Relaxed structures: P4/mmm Sr2Nb5O9(001) on P3121 Te(10-10)

6 cells of Sr2Nb5O9(001) on 4 of Te(10-10), with [110] along [0001]; the film is strained by +1.7% and +1.6% in the plane and −0.9% along its normal. The learned potential PET-MAD placed the film on the substrate, for up to three pairs of terminations. DFT then relaxed up to 6 Å on each side of the interface, with the rest of the substrate held and the rest of the film rigid, and the same atoms of each slab alone.

The interface (30 Nb, 54 O, 12 Sr and 72 Te atoms), relaxed in r2SCAN+rVV10:
168
Lattice="0 5.9503 0 -17.8663 0 0 0 0 48" pbc="T T F"
Te -15.118 5.838 7.089
Te -10.651 5.838 7.089
Te -6.184 5.838 7.089
Te -1.718 5.838 7.089
Te -16.798 1.902 8.002
Te -12.331 1.902 8.002
Te -7.864 1.902 8.002
Te -3.398 1.902 8.002
Te -15.049 3.876 9.114
Te -10.583 3.876 9.114
Te -6.116 3.876 9.114
Te -1.65 3.876 9.114
Te -17.294 5.936 11.01
Te -12.827 5.936 11.01
Te -8.361 5.936 11.01
Te -3.894 5.936 11.01
Te -14.585 1.983 12.023
Te -10.118 1.983 12.023
Te -5.651 1.983 12.023
Te -1.185 1.983 12.023
Te -17.274 3.967 13.049
Te -12.807 3.967 13.049
Te -8.341 3.967 13.049
Te -3.874 3.967 13.049
Te -15.041 0 14.865
Te -10.574 0 14.865
Te -6.107 0 14.865
Te -1.641 0 14.865
Te -16.818 1.983 15.891
Te -12.351 1.983 15.891
Te -7.885 1.983 15.891
Te -3.418 1.983 15.891
Te -15.041 3.967 16.917
Te -10.574 3.967 16.917
Te -6.107 3.967 16.917
Te -1.641 3.967 16.917
Te -17.274 0 18.733
Te -12.807 0 18.733
Te -8.341 0 18.733
Te -3.874 0 18.733
Te -14.585 1.983 19.76
Te -10.118 1.983 19.76
Te -5.651 1.983 19.76
Te -1.185 1.983 19.76
Te -17.274 3.967 20.786
Te -12.807 3.967 20.786
Te -8.341 3.967 20.786
Te -3.874 3.967 20.786
Te -15.041 0 22.602
Te -10.574 0 22.602
Te -6.107 0 22.602
Te -1.641 0 22.602
Te -16.818 1.983 23.628
Te -12.351 1.983 23.628
Te -7.885 1.983 23.628
Te -3.418 1.983 23.628
Te -6.094 4.018 24.639
Te -14.959 3.995 24.696
Te -10.554 3.963 24.655
Te -1.528 4.035 24.656
Te -3.875 0.16 26.168
Te -17.351 5.847 26.343
Te -12.922 5.932 26.447
Te -8.32 0.297 26.716
Te -1.449 1.737 27.342
Te -14.86 1.677 27.422
Te -5.752 2.094 27.403
Te -10.284 1.987 27.841
Te -3.667 4.003 28.181
Te -17.332 3.909 28.389
Te -12.577 4.062 28.443
Te -7.361 4.475 28.582
Sr -5.435 0.069 30.723
Sr -11.493 0.09 30.819
Sr -14.639 2.829 30.823
Sr -8.665 2.74 30.911
Sr -17.591 0.027 30.993
O -2.985 0.352 30.974
O -12.18 2.444 31.05
O -6.172 2.434 31.032
O -0.087 2.454 31.034
Sr -2.534 2.79 30.997
O -9.074 0.307 31.067
O -15.124 0.365 31.061
O -4.276 4.259 32.544
O -16.199 4.206 32.619
O -10.264 4.191 32.555
O -1.3 4.511 32.623
O -13.219 4.595 32.596
O -7.249 4.518 32.667
Nb -17.62 2.872 32.849
Nb -11.69 2.892 32.804
Nb -5.707 2.892 32.784
Nb -14.639 5.914 32.824
Nb -8.634 5.864 32.831
Nb -2.759 5.879 32.8
O -4.426 1.412 33.004
O -10.497 1.408 33.064
O -1.474 1.406 33.096
O -13.483 1.455 33.143
O -16.418 1.386 33.159
O -7.468 1.402 33.157
O -11.99 3.136 34.709
O -5.946 3.079 34.709
O -0.08 3.125 34.739
O -14.976 5.618 34.719
O -9.082 5.624 34.706
O -3.059 5.671 34.716
Sr -14.784 2.933 34.946
Sr -2.868 2.905 34.947
Sr -17.76 5.84 34.946
Sr -11.792 5.836 34.934
Sr -5.801 5.851 34.922
Sr -8.832 2.918 34.957
O -16.365 1.403 36.637
O -13.388 1.402 36.638
O -10.409 1.403 36.637
O -7.432 1.402 36.638
O -4.454 1.403 36.637
O -1.477 1.402 36.638
O -16.366 4.377 36.638
O -13.387 4.378 36.637
O -10.41 4.377 36.638
O -7.432 4.378 36.637
O -4.455 4.377 36.638
O -1.476 4.378 36.637
Nb -17.853 2.89 36.802
Nb -11.898 2.89 36.802
Nb -5.942 2.89 36.802
Nb -14.875 5.865 36.802
Nb -8.92 5.865 36.802
Nb -2.964 5.865 36.802
O -14.876 2.888 38.71
O -8.921 2.888 38.71
O -2.966 2.888 38.71
O -17.854 5.864 38.71
O -11.899 5.864 38.71
O -5.943 5.864 38.71
Nb -16.359 1.398 38.816
Nb -13.389 1.403 38.818
Nb -10.404 1.398 38.816
Nb -7.433 1.403 38.818
Nb -4.448 1.398 38.816
Nb -1.478 1.403 38.818
Nb -16.367 4.378 38.818
Nb -13.381 4.373 38.816
Nb -10.411 4.378 38.818
Nb -7.426 4.373 38.816
Nb -4.456 4.378 38.818
Nb -1.471 4.373 38.816
Nb -17.85 2.898 40.74
Nb -11.895 2.898 40.74
Nb -5.939 2.898 40.74
Nb -14.872 5.873 40.74
Nb -8.917 5.873 40.74
Nb -2.962 5.873 40.74
O -16.363 1.405 40.86
O -13.389 1.404 40.861
O -10.407 1.405 40.86
O -7.433 1.404 40.861
O -4.452 1.405 40.86
O -1.478 1.404 40.861
O -16.367 4.379 40.861
O -13.385 4.38 40.86
O -10.411 4.379 40.861
O -7.429 4.38 40.86
O -4.456 4.379 40.861
O -1.474 4.38 40.86

The strained slab of P4/mmm Sr2Nb5O9(001) alone (30 Nb, 54 O and 12 Sr atoms), relaxed in r2SCAN+rVV10:
96
Lattice="0 5.9503 0 -17.8663 0 0 0 0 23.04" pbc="T T F"
O -12.178 3.157 6.539
O -6.22 3.158 6.539
O -0.266 3.158 6.539
O -14.597 5.575 6.539
O -8.639 5.576 6.539
O -2.685 5.575 6.539
Sr -14.713 3.043 6.887
Sr -8.756 3.044 6.887
Sr -2.802 3.044 6.887
Sr -12.062 5.689 6.887
Sr -6.105 5.69 6.887
Sr -0.15 5.689 6.887
O -16.365 1.391 8.183
O -10.409 1.391 8.181
O -4.453 1.391 8.183
O -13.387 1.391 8.421
O -7.431 1.391 8.421
O -1.476 1.391 8.42
Nb -11.872 2.85 8.43
Nb -17.828 2.85 8.43
Nb -5.916 2.851 8.43
O -16.365 4.367 8.423
O -10.409 4.367 8.421
O -4.454 4.367 8.423
Nb -14.9 5.882 8.43
Nb -8.945 5.883 8.43
Nb -2.989 5.883 8.43
O -13.387 4.366 8.689
O -7.431 4.365 8.689
O -1.476 4.366 8.689
O -14.972 0.002 10.358
O -9.016 0.002 10.357
O -3.061 0.003 10.358
O -17.755 2.781 10.358
O -11.799 2.781 10.357
O -5.844 2.781 10.358
Sr -14.858 2.887 10.652
Sr -8.902 2.887 10.652
Sr -2.947 2.887 10.652
Sr -17.854 5.84 10.652
Sr -11.899 5.84 10.653
Sr -5.943 5.842 10.652
O -16.358 1.39 12.278
O -13.381 1.389 12.279
O -10.403 1.39 12.278
O -7.426 1.389 12.279
O -4.447 1.39 12.278
O -1.471 1.389 12.279
O -16.359 4.364 12.279
O -13.38 4.365 12.278
O -10.404 4.364 12.279
O -7.425 4.365 12.278
O -4.448 4.364 12.279
O -1.47 4.365 12.278
Nb -17.846 2.877 12.443
Nb -11.891 2.877 12.443
Nb -5.936 2.877 12.443
Nb -14.869 5.852 12.443
Nb -8.913 5.852 12.443
Nb -2.958 5.852 12.443
O -14.87 2.875 14.351
O -8.915 2.875 14.351
O -2.959 2.875 14.351
O -17.848 5.85 14.351
O -11.892 5.85 14.351
O -5.937 5.85 14.351
Nb -16.353 1.384 14.458
Nb -13.382 1.39 14.46
Nb -10.397 1.384 14.458
Nb -7.427 1.39 14.46
Nb -4.442 1.384 14.458
Nb -1.471 1.39 14.46
Nb -16.36 4.365 14.46
Nb -13.375 4.359 14.458
Nb -10.405 4.365 14.46
Nb -7.42 4.359 14.458
Nb -4.449 4.365 14.46
Nb -1.464 4.359 14.458
Nb -17.843 2.885 16.382
Nb -11.888 2.885 16.382
Nb -5.933 2.885 16.382
Nb -14.866 5.86 16.382
Nb -8.91 5.86 16.382
Nb -2.955 5.86 16.382
O -16.356 1.392 16.502
O -13.382 1.391 16.503
O -10.401 1.392 16.502
O -7.427 1.391 16.503
O -4.445 1.392 16.502
O -1.471 1.391 16.503
O -16.36 4.366 16.503
O -13.378 4.367 16.502
O -10.405 4.366 16.503
O -7.423 4.367 16.502
O -4.449 4.366 16.503
O -1.468 4.367 16.502

The interface (30 Nb, 54 O, 12 Sr and 72 Te atoms), relaxed in r2SCAN+rVV10:
168
Lattice="0 5.9503 0 -17.8663 0 0 0 0 48" pbc="T T F"
Te -15.118 5.838 6.952
Te -10.651 5.838 6.952
Te -6.184 5.838 6.952
Te -1.718 5.838 6.952
Te -16.798 1.902 7.864
Te -12.331 1.902 7.864
Te -7.864 1.902 7.864
Te -3.398 1.902 7.864
Te -15.049 3.876 8.976
Te -10.583 3.876 8.976
Te -6.116 3.876 8.976
Te -1.65 3.876 8.976
Te -17.294 5.936 10.872
Te -12.827 5.936 10.872
Te -8.361 5.936 10.872
Te -3.894 5.936 10.872
Te -14.585 1.983 11.885
Te -10.118 1.983 11.885
Te -5.651 1.983 11.885
Te -1.185 1.983 11.885
Te -17.274 3.967 12.912
Te -12.807 3.967 12.912
Te -8.341 3.967 12.912
Te -3.874 3.967 12.912
Te -15.041 0 14.727
Te -10.574 0 14.727
Te -6.107 0 14.727
Te -1.641 0 14.727
Te -16.818 1.983 15.754
Te -12.351 1.983 15.754
Te -7.885 1.983 15.754
Te -3.418 1.983 15.754
Te -15.041 3.967 16.78
Te -10.574 3.967 16.78
Te -6.107 3.967 16.78
Te -1.641 3.967 16.78
Te -17.274 0 18.596
Te -12.807 0 18.596
Te -8.341 0 18.596
Te -3.874 0 18.596
Te -14.585 1.983 19.622
Te -10.118 1.983 19.622
Te -5.651 1.983 19.622
Te -1.185 1.983 19.622
Te -17.274 3.967 20.648
Te -12.807 3.967 20.648
Te -8.341 3.967 20.648
Te -3.874 3.967 20.648
Te -15.041 0 22.464
Te -10.574 0 22.464
Te -6.107 0 22.464
Te -1.641 0 22.464
Te -16.818 1.983 23.49
Te -12.351 1.983 23.49
Te -7.885 1.983 23.49
Te -3.418 1.983 23.49
Te -15.082 3.973 24.508
Te -10.675 4.006 24.531
Te -6.158 3.99 24.491
Te -1.641 3.973 24.503
Te -3.669 5.932 26.317
Te -17.425 0.124 26.383
Te -13.263 0.146 26.766
Te -8.511 5.873 26.77
Te -1.633 2.034 27.295
Te -15.219 1.923 27.83
Te -4.002 3.732 28.142
Te -9.772 1.897 28.201
Te -7.305 3.78 28.199
Te -12.892 3.834 28.267
Te -17.717 4.097 28.326
Te -5.157 1.073 28.431
Nb -3.96 1.337 31.045
Nb -15.81 1.359 31.045
O -17.324 5.843 31.042
O -14.359 5.824 31.038
O -8.421 5.818 31.05
O -2.452 5.818 31.029
Nb -9.903 1.349 31.059
O -17.321 2.832 31.051
O -11.388 2.845 31.065
O -8.428 2.829 31.096
O -5.464 2.828 31.07
O -2.428 2.838 31.053
O -14.356 2.852 31.063
Nb -12.877 4.341 31.076
Nb -6.973 4.32 31.062
Nb -0.946 4.352 31.055
O -11.39 5.82 31.051
O -5.46 5.777 31.105
O -0.962 1.359 33.146
Nb -14.367 2.843 33.079
Nb -11.388 2.846 33.081
Nb -8.407 2.849 33.101
Nb -5.421 2.829 33.078
Nb -17.341 2.853 33.062
Nb -2.444 2.853 33.062
Nb -17.346 5.821 33.059
Nb -14.37 5.834 33.072
Nb -11.386 5.824 33.085
Nb -8.407 5.814 33.084
Nb -5.42 5.826 33.099
Nb -2.446 5.811 33.062
O -12.875 1.359 33.16
O -6.922 1.353 33.171
O -15.851 4.338 33.15
O -9.9 4.332 33.166
O -3.939 4.33 33.152
Nb -15.861 1.356 35.06
Nb -9.907 1.353 35.064
Nb -3.942 1.357 35.062
Nb -12.88 4.333 35.058
Nb -6.923 4.328 35.065
Nb -0.972 4.331 35.054
O -17.343 2.851 35.243
O -17.346 5.817 35.243
O -14.369 5.823 35.243
O -2.447 5.826 35.243
O -14.373 2.846 35.251
O -11.389 2.849 35.254
O -8.41 2.839 35.265
O -5.424 2.849 35.256
O -2.451 2.839 35.251
O -11.393 5.819 35.256
O -8.405 5.823 35.254
O -5.424 5.815 35.268
Sr -12.84 1.376 36.903
Sr -6.885 1.376 36.903
Sr -0.929 1.376 36.903
Sr -15.818 4.351 36.903
Sr -9.863 4.351 36.903
Sr -3.907 4.351 36.903
O -15.888 1.346 37.151
O -9.932 1.346 37.151
O -3.977 1.346 37.151
O -12.91 4.321 37.151
O -6.955 4.321 37.151
O -0.999 4.321 37.151
Nb -15.772 1.418 39.087
Nb -9.816 1.418 39.087
Nb -3.861 1.418 39.087
O -17.254 2.933 39.093
O -14.328 2.857 39.074
O -11.299 2.933 39.093
O -8.373 2.857 39.074
O -5.343 2.933 39.093
O -2.417 2.857 39.074
Nb -12.794 4.393 39.087
Nb -6.839 4.393 39.087
Nb -0.883 4.393 39.087
O -17.306 5.832 39.074
O -11.35 5.832 39.074
O -5.395 5.832 39.074
O -14.277 5.908 39.093
O -8.321 5.908 39.093
O -2.366 5.908 39.093
Sr -12.681 1.492 40.649
Sr -6.726 1.492 40.649
Sr -0.77 1.492 40.649
Sr -15.659 4.467 40.649
Sr -9.704 4.467 40.649
Sr -3.748 4.467 40.649
O -16.006 1.258 41.004
O -10.051 1.258 41.004
O -4.095 1.258 41.004
O -13.028 4.233 41.004
O -7.073 4.233 41.004
O -1.117 4.233 41.004

The strained slab of P4/mmm Sr2Nb5O9(001) alone (30 Nb, 54 O and 12 Sr atoms), relaxed in r2SCAN+rVV10:
96
Lattice="0 5.9503 0 -17.8663 0 0 0 0 23.04" pbc="T T F"
O -17.339 2.872 6.553
O -14.362 2.872 6.553
O -11.383 2.873 6.553
O -8.406 2.87 6.553
O -5.428 2.872 6.553
O -2.451 2.871 6.553
O -17.34 5.847 6.553
O -14.361 5.848 6.553
O -11.385 5.847 6.553
O -8.405 5.849 6.553
O -5.43 5.848 6.553
O -2.449 5.849 6.553
Nb -15.851 1.387 6.654
Nb -9.895 1.387 6.654
Nb -3.941 1.387 6.654
Nb -12.873 4.362 6.654
Nb -6.919 4.362 6.654
Nb -0.963 4.362 6.654
Nb -17.337 2.871 8.588
Nb -14.359 2.876 8.587
Nb -11.382 2.871 8.587
Nb -8.404 2.875 8.587
Nb -5.426 2.871 8.588
Nb -2.449 2.875 8.587
Nb -17.338 5.849 8.587
Nb -14.358 5.845 8.587
Nb -11.383 5.849 8.587
Nb -8.402 5.845 8.588
Nb -5.428 5.849 8.587
Nb -2.447 5.845 8.587
O -12.872 1.385 8.668
O -6.917 1.385 8.667
O -0.961 1.385 8.667
O -15.85 4.36 8.668
O -9.895 4.36 8.668
O -3.939 4.36 8.668
Nb -15.856 1.382 10.582
Nb -9.9 1.382 10.582
Nb -3.945 1.382 10.582
Nb -12.878 4.357 10.582
Nb -6.922 4.357 10.582
Nb -0.967 4.357 10.582
O -17.339 2.875 10.754
O -14.364 2.868 10.754
O -11.383 2.875 10.754
O -8.409 2.868 10.754
O -5.428 2.875 10.754
O -2.453 2.868 10.754
O -17.342 5.843 10.754
O -11.386 5.843 10.754
O -5.431 5.843 10.754
O -14.361 5.85 10.754
O -8.406 5.85 10.754
O -2.45 5.85 10.754
Sr -12.838 1.401 12.413
Sr -6.883 1.401 12.413
Sr -0.928 1.401 12.413
Sr -15.816 4.376 12.413
Sr -9.861 4.376 12.413
Sr -3.905 4.376 12.413
O -15.886 1.37 12.66
O -9.931 1.37 12.66
O -3.975 1.37 12.66
O -12.908 4.346 12.66
O -6.953 4.346 12.66
O -0.997 4.346 12.66
Nb -15.77 1.442 14.596
Nb -9.815 1.442 14.596
Nb -3.859 1.442 14.596
O -14.326 2.882 14.583
O -8.371 2.882 14.583
O -2.416 2.882 14.583
O -17.253 2.958 14.603
O -11.297 2.958 14.603
O -5.342 2.958 14.603
Nb -12.792 4.418 14.596
Nb -6.837 4.418 14.596
Nb -0.882 4.418 14.596
O -17.304 5.857 14.583
O -14.275 5.933 14.603
O -11.349 5.857 14.583
O -8.319 5.933 14.603
O -5.393 5.857 14.583
O -2.364 5.933 14.603
Sr -12.68 1.516 16.159
Sr -6.724 1.516 16.159
Sr -0.769 1.516 16.159
Sr -15.657 4.492 16.159
Sr -9.702 4.492 16.159
Sr -3.746 4.492 16.159
O -16.004 1.283 16.514
O -10.049 1.283 16.514
O -4.093 1.283 16.514
O -13.027 4.258 16.514
O -7.071 4.258 16.514
O -1.116 4.258 16.514
